Relaxed point defects in KTaO3 (Pm-3m)

Each is one defect in a periodic cell, named by the atoms that it adds and removes. Nearby atoms may have rearranged, and its site needn't be the most stable one. Unless it was free, the lattice is the bulk crystal's, which may come from another functional.

One O vacancy (K16O47Ta16), relaxed in r2SCAN:
79
Lattice="-7.9806 -7.9806 0 0 7.9806 7.9806 -7.9806 0 -7.9806" pbc="T T T"
Ta -13.747 -5.985 -5.985
Ta -9.967 -2.007 -5.985
O -9.887 0.051 -5.985
O -6.074 0.051 -5.985
K -11.956 -3.96 -3.96
K -7.981 -3.967 -3.967
O -13.964 -2 -3.994
O -9.977 -1.99 -3.994
O -5.984 -1.99 -3.994
K -11.986 -0.03 -3.96
O -9.887 1.995 -4.041
O -6.074 1.995 -4.041
K -7.981 -0.041 -3.949
Ta -9.967 -5.985 -2.007
O -13.964 -3.994 -2
O -9.977 -3.994 -1.99
O -5.984 -3.994 -1.99
Ta -13.965 -1.995 -1.995
O -11.971 -1.995 -1.995
Ta -9.976 -1.995 -1.995
O -7.981 -1.995 -1.995
Ta -5.985 -1.995 -1.995
O -3.99 -1.995 -1.995
O -13.964 0.004 -1.99
O -9.977 0.004 -2
O -5.984 0.004 -2
O -1.997 0.004 -1.99
Ta -9.967 1.995 -1.984
O -7.981 1.995 -1.978
Ta -5.994 1.995 -1.984
O -3.99 1.995 -1.995
K -11.986 -3.96 -0.03
K -7.981 -3.949 -0.041
O -13.964 -1.99 0.004
O -9.977 -2 0.004
O -5.984 -2 0.004
O -1.997 -1.99 0.004
K -11.956 -0.03 -0.03
K -7.981 -0.024 -0.024
K -4.005 -0.03 -0.03
O -9.974 1.995 0.004
O -5.987 1.995 0.004
K -7.981 4.014 -0.024
O -9.887 -5.985 0.051
O -6.074 -5.985 0.051
O -9.887 -4.041 1.995
O -6.074 -4.041 1.995
Ta -9.967 -1.984 1.995
O -7.981 -1.978 1.995
Ta -5.994 -1.984 1.995
O -3.99 -1.995 1.995
O -9.974 0.004 1.995
O -5.987 0.004 1.995
O -11.931 1.995 1.995
Ta -9.902 1.995 1.995
O -7.981 1.995 1.995
Ta -6.059 1.995 1.995
O -4.03 1.995 1.995
Ta -2.214 1.995 1.995
O -9.974 3.987 1.995
O -5.987 3.987 1.995
O -7.981 5.969 1.995
Ta -5.994 5.974 1.995
O -3.99 5.985 1.995
K -7.981 -0.024 4.014
O -9.974 1.995 3.987
O -5.987 1.995 3.987
K -4.005 4.021 4.021
K 0 4.031 4.031
O -1.997 5.98 3.986
K -3.975 7.95 4.021
O -7.981 1.995 5.969
Ta -5.994 1.995 5.974
O -3.99 1.995 5.985
O -1.997 3.986 5.98
Ta -1.996 5.985 5.985
O 0 5.985 5.985
K 0 7.939 7.939
K -3.975 4.021 7.95
